Relaxed structures from a DFT study of CCCHCC adsorbed on Al-terminated θ-CuAl2(001)

They can include metastable forms and reference structures, such as a clean host or a free molecule. Learned potentials proposed many of the starting structures, and made any amorphous part.

A slab (Al64C5Cu24H), relaxed in rev-vdW-DF2 with the first 48 atoms held:
94
Lattice="12.0884 0 0 0 12.0884 0 0 0 25" pbc="T T F"
Al 3.979 0.957 6
Al 10.023 0.957 6
Al 0.957 2.065 6
Al 7.001 2.065 6
Al 5.088 3.979 6
Al 11.132 3.979 6
Al 2.065 5.088 6
Al 8.11 5.088 6
Al 3.979 7.001 6
Al 10.023 7.001 6
Al 0.957 8.11 6
Al 7.001 8.11 6
Al 5.088 10.023 6
Al 11.132 10.023 6
Al 2.065 11.132 6
Al 8.11 11.132 6
Cu 0 0 7.218
Cu 6.044 0 7.218
Cu 3.022 3.022 7.218
Cu 9.066 3.022 7.218
Cu 0 6.044 7.218
Cu 6.044 6.044 7.218
Cu 3.022 9.066 7.218
Cu 9.066 9.066 7.218
Al 2.065 0.957 8.435
Al 8.11 0.957 8.435
Al 5.088 2.065 8.435
Al 11.132 2.065 8.435
Al 0.957 3.979 8.435
Al 7.001 3.979 8.435
Al 3.979 5.088 8.435
Al 10.023 5.088 8.435
Al 2.065 7.001 8.435
Al 8.11 7.001 8.435
Al 5.088 8.11 8.435
Al 11.132 8.11 8.435
Al 0.957 10.023 8.435
Al 7.001 10.023 8.435
Al 3.979 11.132 8.435
Al 10.023 11.132 8.435
Cu 0 0 9.653
Cu 6.044 0 9.653
Cu 3.022 3.022 9.653
Cu 9.066 3.022 9.653
Cu 0 6.044 9.653
Cu 6.044 6.044 9.653
Cu 3.022 9.066 9.653
Cu 9.066 9.066 9.653
Al 3.981 0.966 10.842
Al 10.004 0.951 10.839
Al 0.928 2.066 10.771
Al 5.097 3.976 10.777
Al 11.121 4.019 10.85
Al 2.073 5.072 10.827
Al 3.944 6.995 10.797
Al 0.937 8.117 10.786
Al 6.989 8.13 10.789
Al 11.106 9.99 10.789
Al 5.084 10.056 10.837
Al 8.11 11.138 10.793
Al 7.023 2.082 10.878
Al 8.1 5.143 10.873
Al 10.037 6.996 10.856
Al 2.062 11.146 10.865
Cu 3.031 3.007 12.125
Cu 9.074 3.134 12.086
Cu 0.056 6.058 12.091
Cu 6.021 6.153 12.09
Cu 9.01 9.027 12.085
Cu 2.956 9.108 12.144
Cu 12.052 12.01 12.14
Cu 6.065 0.058 12.167
Al 2.021 0.949 13.148
Al 5.207 2.215 13.077
Al 0.921 3.757 13.058
Al 4 5.087 13.136
Al 2.15 6.959 13.104
Al 5.071 8.275 13.07
Al 0.661 9.727 13.06
Al 9.927 11.077 13.08
Al 3.919 11.228 13.123
Al 7.061 10.128 13.205
Al 11.109 1.834 13.335
Al 6.878 4.216 13.28
Al 8.085 0.909 13.395
Al 10.837 7.898 13.413
Al 7.721 7.403 13.462
Al 10.756 4.95 13.75
C 9.274 2.365 14.037
C 9.252 3.736 14.305
C 9.783 6.595 14.453
C 8.564 6.074 14.704
C 8.197 4.635 14.83
H 7.67 4.342 15.751

A slab (Al64C5Cu24H), relaxed in rev-vdW-DF2 with the first 48 atoms held:
94
Lattice="12.0884 0 0 0 12.0884 0 0 0 25" pbc="T T F"
Al 3.979 0.957 6
Al 10.023 0.957 6
Al 0.957 2.065 6
Al 7.001 2.065 6
Al 5.088 3.979 6
Al 11.132 3.979 6
Al 2.065 5.088 6
Al 8.11 5.088 6
Al 3.979 7.001 6
Al 10.023 7.001 6
Al 0.957 8.11 6
Al 7.001 8.11 6
Al 5.088 10.023 6
Al 11.132 10.023 6
Al 2.065 11.132 6
Al 8.11 11.132 6
Cu 0 0 7.218
Cu 6.044 0 7.218
Cu 3.022 3.022 7.218
Cu 9.066 3.022 7.218
Cu 0 6.044 7.218
Cu 6.044 6.044 7.218
Cu 3.022 9.066 7.218
Cu 9.066 9.066 7.218
Al 2.065 0.957 8.435
Al 8.11 0.957 8.435
Al 5.088 2.065 8.435
Al 11.132 2.065 8.435
Al 0.957 3.979 8.435
Al 7.001 3.979 8.435
Al 3.979 5.088 8.435
Al 10.023 5.088 8.435
Al 2.065 7.001 8.435
Al 8.11 7.001 8.435
Al 5.088 8.11 8.435
Al 11.132 8.11 8.435
Al 0.957 10.023 8.435
Al 7.001 10.023 8.435
Al 3.979 11.132 8.435
Al 10.023 11.132 8.435
Cu 0 0 9.653
Cu 6.044 0 9.653
Cu 3.022 3.022 9.653
Cu 9.066 3.022 9.653
Cu 0 6.044 9.653
Cu 6.044 6.044 9.653
Cu 3.022 9.066 9.653
Cu 9.066 9.066 9.653
Al 9.989 0.926 10.792
Al 3.958 0.951 10.819
Al 0.919 2.086 10.815
Al 6.989 2.065 10.811
Al 5.098 3.965 10.828
Al 11.126 3.988 10.808
Al 2.064 5.105 10.837
Al 8.137 5.09 10.762
Al 3.949 6.997 10.772
Al 0.945 8.123 10.78
Al 11.127 10.009 10.816
Al 2.05 11.135 10.835
Al 10.042 6.989 10.898
Al 6.968 8.092 10.894
Al 5.105 10.003 10.854
Al 8.07 11.11 10.864
Cu 9.068 3.033 12.061
Cu 3.01 3.056 12.126
Cu 6.012 6.047 12.12
Cu 9.02 8.998 12.065
Cu 2.982 9.122 12.126
Cu 0 12.074 12.119
Cu 0.013 6.053 12.151
Cu 6.044 12.073 12.165
Al 0.774 9.868 13.048
Al 2.042 0.999 13.131
Al 5.111 2.129 13.099
Al 0.859 3.874 13.075
Al 6.998 3.952 13.092
Al 10.102 4.975 13.149
Al 3.886 5.186 13.082
Al 8.136 6.677 13.148
Al 2.042 7.069 13.15
Al 4.955 8.086 13.104
Al 3.873 11.249 13.079
Al 8.091 1.109 13.159
Al 11.052 2.029 13.159
Al 10.045 11.368 13.191
Al 11.081 7.96 13.452
Al 7.098 10.456 13.637
C 8.995 9.89 13.932
C 9.331 8.586 14.328
C 6.035 8.932 14.556
C 8.295 7.715 15.012
C 7.02 8.259 15.003
H 8.636 7.042 15.803

A slab (Al64C5Cu24H), relaxed in rev-vdW-DF2 with the first 48 atoms held:
94
Lattice="12.0884 0 0 0 12.0884 0 0 0 25" pbc="T T F"
Al 3.979 0.957 6
Al 10.023 0.957 6
Al 0.957 2.065 6
Al 7.001 2.065 6
Al 5.088 3.979 6
Al 11.132 3.979 6
Al 2.065 5.088 6
Al 8.11 5.088 6
Al 3.979 7.001 6
Al 10.023 7.001 6
Al 0.957 8.11 6
Al 7.001 8.11 6
Al 5.088 10.023 6
Al 11.132 10.023 6
Al 2.065 11.132 6
Al 8.11 11.132 6
Cu 0 0 7.218
Cu 6.044 0 7.218
Cu 3.022 3.022 7.218
Cu 9.066 3.022 7.218
Cu 0 6.044 7.218
Cu 6.044 6.044 7.218
Cu 3.022 9.066 7.218
Cu 9.066 9.066 7.218
Al 2.065 0.957 8.435
Al 8.11 0.957 8.435
Al 5.088 2.065 8.435
Al 11.132 2.065 8.435
Al 0.957 3.979 8.435
Al 7.001 3.979 8.435
Al 3.979 5.088 8.435
Al 10.023 5.088 8.435
Al 2.065 7.001 8.435
Al 8.11 7.001 8.435
Al 5.088 8.11 8.435
Al 11.132 8.11 8.435
Al 0.957 10.023 8.435
Al 7.001 10.023 8.435
Al 3.979 11.132 8.435
Al 10.023 11.132 8.435
Cu 0 0 9.653
Cu 6.044 0 9.653
Cu 3.022 3.022 9.653
Cu 9.066 3.022 9.653
Cu 0 6.044 9.653
Cu 6.044 6.044 9.653
Cu 3.022 9.066 9.653
Cu 9.066 9.066 9.653
Al 10.002 0.935 10.821
Al 3.959 0.956 10.822
Al 0.939 2.066 10.822
Al 6.976 2.083 10.826
Al 5.092 3.976 10.79
Al 11.132 3.96 10.821
Al 8.117 5.096 10.813
Al 3.935 6.96 10.828
Al 10.019 6.979 10.821
Al 0.957 8.111 10.788
Al 7.012 8.138 10.839
Al 5.116 10.035 10.841
Al 11.15 9.997 10.827
Al 2.076 11.142 10.812
Al 8.113 11.136 10.787
Al 2.068 5.093 10.873
Cu 6.028 0.016 12.124
Cu 2.991 3.03 12.134
Cu 9.038 3.01 12.123
Cu 0.003 6.013 12.132
Cu 6.041 6.066 12.11
Cu 3.044 9.066 12.108
Cu 9.079 9.051 12.127
Cu 12.078 12.06 12.124
Al 5.179 8.201 12.937
Al 2.051 0.936 13.127
Al 8.123 0.93 13.103
Al 11.098 2.031 13.13
Al 5.097 2.116 13.11
Al 0.847 3.871 13.09
Al 6.96 3.979 13.113
Al 10 5.07 13.126
Al 8.18 6.934 13.088
Al 11.175 8.118 13.108
Al 0.956 9.984 13.109
Al 9.994 11.148 13.103
Al 3.915 11.202 13.09
Al 4.07 4.969 13.163
Al 1.892 7.143 13.199
Al 7.223 10.249 13.24
C 3.196 6.255 14.441
C 6.18 9.217 14.547
C 5.493 8.513 15.336
C 3.843 6.877 15.359
C 4.663 7.671 16.09
H 4.7 7.671 17.182

A slab (Al64C5Cu24H), relaxed in rev-vdW-DF2 with the first 48 atoms held:
94
Lattice="12.0884 0 0 0 12.0884 0 0 0 25" pbc="T T F"
Al 3.979 0.957 6
Al 10.023 0.957 6
Al 0.957 2.065 6
Al 7.001 2.065 6
Al 5.088 3.979 6
Al 11.132 3.979 6
Al 2.065 5.088 6
Al 8.11 5.088 6
Al 3.979 7.001 6
Al 10.023 7.001 6
Al 0.957 8.11 6
Al 7.001 8.11 6
Al 5.088 10.023 6
Al 11.132 10.023 6
Al 2.065 11.132 6
Al 8.11 11.132 6
Cu 0 0 7.218
Cu 6.044 0 7.218
Cu 3.022 3.022 7.218
Cu 9.066 3.022 7.218
Cu 0 6.044 7.218
Cu 6.044 6.044 7.218
Cu 3.022 9.066 7.218
Cu 9.066 9.066 7.218
Al 2.065 0.957 8.435
Al 8.11 0.957 8.435
Al 5.088 2.065 8.435
Al 11.132 2.065 8.435
Al 0.957 3.979 8.435
Al 7.001 3.979 8.435
Al 3.979 5.088 8.435
Al 10.023 5.088 8.435
Al 2.065 7.001 8.435
Al 8.11 7.001 8.435
Al 5.088 8.11 8.435
Al 11.132 8.11 8.435
Al 0.957 10.023 8.435
Al 7.001 10.023 8.435
Al 3.979 11.132 8.435
Al 10.023 11.132 8.435
Cu 0 0 9.653
Cu 6.044 0 9.653
Cu 3.022 3.022 9.653
Cu 9.066 3.022 9.653
Cu 0 6.044 9.653
Cu 6.044 6.044 9.653
Cu 3.022 9.066 9.653
Cu 9.066 9.066 9.653
Al 10.013 0.946 10.812
Al 0.956 2.065 10.789
Al 7.001 2.083 10.822
Al 5.106 3.979 10.821
Al 11.158 3.96 10.827
Al 2.087 5.09 10.821
Al 8.131 5.108 10.821
Al 3.97 6.992 10.813
Al 10.019 6.997 10.787
Al 0.929 8.098 10.84
Al 6.984 8.134 10.826
Al 5.091 10.018 10.789
Al 11.12 9.995 10.841
Al 2.107 11.174 10.828
Al 8.112 11.152 10.822
Al 3.974 0.954 10.872
Cu 6.038 0.031 12.133
Cu 3.053 3.018 12.132
Cu 9.095 3.033 12.124
Cu 0.016 6.029 12.126
Cu 6.056 6.072 12.124
Cu 3.001 9.068 12.109
Cu 9.051 9.082 12.125
Cu 0.002 12.065 12.11
Al 0.866 9.93 12.937
Al 8.13 0.972 13.126
Al 11.171 2.065 13.111
Al 5.195 2.175 13.09
Al 0.948 3.934 13.108
Al 7.035 4.013 13.13
Al 3.996 5.109 13.126
Al 10.007 5.116 13.103
Al 2.132 6.93 13.088
Al 8.137 6.986 13.104
Al 5.088 8.151 13.112
Al 6.952 10.014 13.109
Al 9.952 11.197 13.09
Al 1.932 1.122 13.196
Al 10.909 7.889 13.238
Al 4.105 11.034 13.164
C 2.82 11.909 14.441
C 11.95 8.917 14.549
C 0.574 9.6 15.334
C 2.206 11.253 15.358
C 1.422 10.423 16.088
H 1.432 10.376 17.179

A slab (Al64C5Cu24H), relaxed in rev-vdW-DF2 with the first 48 atoms held:
94
Lattice="12.0884 0 0 0 12.0884 0 0 0 25" pbc="T T F"
Al 3.979 0.957 6
Al 10.023 0.957 6
Al 0.957 2.065 6
Al 7.001 2.065 6
Al 5.088 3.979 6
Al 11.132 3.979 6
Al 2.065 5.088 6
Al 8.11 5.088 6
Al 3.979 7.001 6
Al 10.023 7.001 6
Al 0.957 8.11 6
Al 7.001 8.11 6
Al 5.088 10.023 6
Al 11.132 10.023 6
Al 2.065 11.132 6
Al 8.11 11.132 6
Cu 0 0 7.218
Cu 6.044 0 7.218
Cu 3.022 3.022 7.218
Cu 9.066 3.022 7.218
Cu 0 6.044 7.218
Cu 6.044 6.044 7.218
Cu 3.022 9.066 7.218
Cu 9.066 9.066 7.218
Al 2.065 0.957 8.435
Al 8.11 0.957 8.435
Al 5.088 2.065 8.435
Al 11.132 2.065 8.435
Al 0.957 3.979 8.435
Al 7.001 3.979 8.435
Al 3.979 5.088 8.435
Al 10.023 5.088 8.435
Al 2.065 7.001 8.435
Al 8.11 7.001 8.435
Al 5.088 8.11 8.435
Al 11.132 8.11 8.435
Al 0.957 10.023 8.435
Al 7.001 10.023 8.435
Al 3.979 11.132 8.435
Al 10.023 11.132 8.435
Cu 0 0 9.653
Cu 6.044 0 9.653
Cu 3.022 3.022 9.653
Cu 9.066 3.022 9.653
Cu 0 6.044 9.653
Cu 6.044 6.044 9.653
Cu 3.022 9.066 9.653
Cu 9.066 9.066 9.653
Al 10.019 0.951 10.84
Al 0.931 2.087 10.78
Al 6.976 2.068 10.79
Al 5.096 3.966 10.802
Al 11.124 3.971 10.819
Al 2.085 5.108 10.823
Al 3.977 6.989 10.783
Al 10.016 6.979 10.815
Al 0.945 8.124 10.815
Al 5.149 9.955 10.792
Al 11.14 10.014 10.831
Al 8.137 11.148 10.772
Al 2.073 11.172 10.815
Al 3.977 0.999 10.859
Al 8.112 5.069 10.867
Al 7.011 8.087 10.883
Cu 9.021 3 12.149
Cu 3.019 3.063 12.089
Cu 0.025 6.036 12.114
Cu 9.068 9.046 12.133
Cu 3.022 9.072 12.112
Cu 6.041 12.074 12.078
Cu 0.025 0.001 12.166
Cu 6.089 6.002 12.167
Al 3.926 11.166 12.888
Al 8.084 0.912 13.119
Al 11.142 2.104 13.117
Al 6.771 3.715 13.074
Al 0.931 3.95 13.099
Al 3.972 5.109 13.12
Al 8.24 6.892 13.108
Al 2.11 6.98 13.105
Al 11.145 8.086 13.132
Al 0.889 9.942 13.088
Al 7.133 10.128 13.149
Al 9.98 11.167 13.107
Al 1.962 1.14 13.196
Al 10.073 5.044 13.15
Al 4.99 7.958 13.155
Al 4.839 1.867 13.365
C 3.476 0.526 14.438
C 5.829 9.27 14.449
C 3.86 11.772 15.337
C 5.242 9.927 15.37
C 4.492 10.817 16.102
H 4.429 10.801 17.193
